Relaxed structures: Pa-3 PtP2(110) on F-43m BeS(110)

1 cell of PtP2(110) on 3 of BeS(110), with [001] along [1-1-2]; the film is strained by +4.3% and +4.3% in the plane and −2.3% along its normal. The learned potential PET-MAD placed the film on the substrate, for up to three pairs of terminations. DFT then relaxed up to 6 Å on each side of the interface, with the rest of the substrate held and the rest of the film rigid, and the same atoms of each slab alone.

The interface (33 Be, 44 P, 22 Pt and 33 S atoms), relaxed in r2SCAN+rVV10:
132
Lattice="3.4399 4.8647 0 -6.8798 4.8647 0 0 0 53.76" pbc="T T F"
S -1.722 3.59 7.08
S 1.717 3.59 7.08
S -1.722 8.455 7.08
Be -3.442 4.526 7.572
Be -0.002 4.526 7.572
Be -3.442 9.39 7.572
Be -1.718 2.434 8.831
Be 1.722 2.434 8.831
Be -1.718 7.299 8.831
S 0.002 1.22 8.888
S -3.438 6.085 8.888
S 0.002 6.085 8.888
S -1.719 3.641 10.586
S 1.72 3.641 10.586
Be -3.439 4.861 10.617
Be 0.001 4.861 10.617
S -1.719 8.506 10.586
Be -3.439 9.726 10.617
S 0 1.216 12.31
Be -1.72 2.432 12.31
Be 1.72 2.432 12.31
S -3.44 6.081 12.31
S 0 6.081 12.31
Be -1.72 7.297 12.31
Be 0 0 14.03
S -5.16 3.649 14.03
S -1.72 3.648 14.03
S 1.72 3.648 14.03
Be -3.44 4.865 14.03
Be 0 4.865 14.03
S 0 1.216 15.75
Be -1.72 2.432 15.75
Be 1.72 2.432 15.75
S -3.44 6.081 15.75
S 0 6.081 15.75
Be -1.72 7.297 15.75
Be 0 0 17.47
S -5.16 3.648 17.47
S -1.72 3.648 17.47
S 1.72 3.648 17.47
Be -3.44 4.865 17.47
Be 0 4.865 17.47
S 0 1.216 19.19
Be -1.72 2.432 19.19
Be 1.72 2.432 19.19
S -3.44 6.081 19.19
S 0 6.081 19.19
Be -1.72 7.297 19.19
S -1.724 3.628 20.904
S -5.131 3.657 20.939
S 1.716 3.663 20.86
Be -3.414 4.88 20.926
Be -0.028 4.864 20.912
Be -3.418 9.707 20.888
Be -5.146 7.254 22.494
S 0.014 1.189 22.599
Be -1.747 2.346 22.586
S -3.39 6.141 22.634
S -0.036 6.048 22.662
Be -1.687 7.371 22.724
S 1.701 3.669 24.125
S -1.747 3.53 24.245
Be -6.849 4.859 24.299
Be -0.065 4.759 24.353
Be -3.309 4.975 24.382
S -5.065 3.749 24.533
P -4.833 7.071 25.674
P -0.135 5.598 26.31
Pt -2.897 3.071 26.439
P -2.339 5.475 26.377
Pt 0.463 0.739 26.482
P -4.227 8.488 27.222
P -0.833 2.396 27.369
P -4.256 3.23 28.319
Pt 0.533 4.29 28.29
P -4.894 5.348 28.345
Pt -2.883 6.729 28.351
P -1.566 1.306 29.166
P -1.546 4.973 29.401
Pt -2.877 3.067 30.281
P 1.158 3.055 30.27
Pt -6.315 5.497 30.292
P -3.488 7.97 30.3
P -0.785 6.034 31.16
P -4.221 4.823 31.376
P -0.81 0.799 32.263
P -1.506 2.91 32.259
Pt 0.559 4.287 32.26
Pt -2.877 6.72 32.26
P -4.971 3.751 33.141
P -4.979 7.395 33.343
Pt -2.876 3.072 34.234
Pt -6.32 5.5 34.234
P -2.27 5.481 34.233
P -0.048 5.528 34.234
P -4.225 8.467 35.106
P -0.782 2.391 35.322
P -4.25 3.231 36.208
Pt 0.563 4.288 36.205
P -4.946 5.343 36.204
Pt -2.881 6.72 36.206
P -1.531 1.319 37.086
P -1.539 4.963 37.289
P 1.169 3.049 38.178
Pt -2.88 3.068 38.179
Pt -6.315 5.505 38.179
P -3.488 7.96 38.179
P -0.785 6.034 39.051
P -4.221 4.823 39.267
P -1.506 2.91 40.149
P -0.81 0.799 40.153
Pt 0.559 4.287 40.151
Pt -2.877 6.72 40.15
P -4.971 3.751 41.031
P -4.979 7.395 41.234
Pt -2.861 3.061 42.109
P -2.237 5.438 42.075
Pt -6.329 5.512 42.137
P -0.022 5.503 42.152
P -4.25 8.493 42.992
P -0.805 2.379 43.307
Pt -2.884 6.713 43.945
P -4.312 3.254 43.952
P -4.884 5.372 44.051
Pt 0.584 4.3 44.189
P -1.597 1.337 45.118
P -1.621 4.98 45.28
Pt -3.099 3.088 45.843
Pt -6.285 5.554 45.817
P -3.339 8.057 45.915
P 1.278 2.899 46.107
P -1.484 6.752 46.706

The strained slab of Pa-3 PtP2(110) alone (44 P and 22 Pt atoms), relaxed in r2SCAN+rVV10:
66
Lattice="3.4399 4.8647 0 -6.8798 4.8647 0 0 0 34.56" pbc="T T F"
P -4.346 6.711 6.692
P -0.13 5.691 7.328
P -2.423 5.443 7.511
Pt -2.923 3.053 7.644
Pt -6.098 5.443 7.632
P -4.147 8.417 8.191
P -0.72 2.389 8.361
Pt 0.524 4.268 9.289
P -4.292 3.184 9.43
P -4.876 5.304 9.505
Pt -2.869 6.695 9.504
P -1.514 1.31 10.164
P -1.506 4.93 10.484
P 1.155 3.058 11.316
Pt -2.848 3.046 11.354
Pt -6.323 5.497 11.365
P -3.5 7.976 11.397
P -0.768 6.023 12.235
P -4.204 4.812 12.451
P -0.792 0.788 13.337
P -1.489 2.899 13.333
Pt 0.577 4.276 13.335
Pt -2.86 6.709 13.334
P -4.953 3.74 14.215
P -4.961 7.384 14.418
Pt -2.858 3.061 15.308
Pt -6.302 5.489 15.308
P -2.253 5.47 15.307
P -0.03 5.517 15.308
P -4.208 8.456 16.18
P -0.764 2.38 16.396
P -4.232 3.22 17.282
Pt 0.58 4.277 17.279
P -4.928 5.332 17.279
Pt -2.863 6.709 17.28
P -1.513 1.308 18.16
P -1.521 4.952 18.363
P 1.187 3.037 19.252
Pt -2.862 3.057 19.254
Pt -6.298 5.494 19.254
P -3.47 7.949 19.253
P -0.768 6.023 20.125
P -4.204 4.812 20.341
P -0.792 0.788 21.227
P -1.489 2.899 21.224
Pt 0.577 4.276 21.225
Pt -2.86 6.709 21.225
P -4.953 3.74 22.105
P -4.961 7.384 22.308
P -2.22 5.427 23.15
Pt -2.843 3.05 23.184
Pt -6.311 5.501 23.211
P -0.004 5.492 23.226
P -4.232 8.482 24.067
P -0.787 2.368 24.381
P -4.294 3.243 25.026
Pt -2.866 6.702 25.02
P -4.866 5.361 25.126
Pt 0.602 4.289 25.264
P -1.58 1.326 26.192
P -1.603 4.969 26.354
Pt -3.081 3.077 26.917
Pt -6.268 5.543 26.892
P -3.321 8.046 26.989
P 1.296 2.888 27.182
P -1.466 6.741 27.781
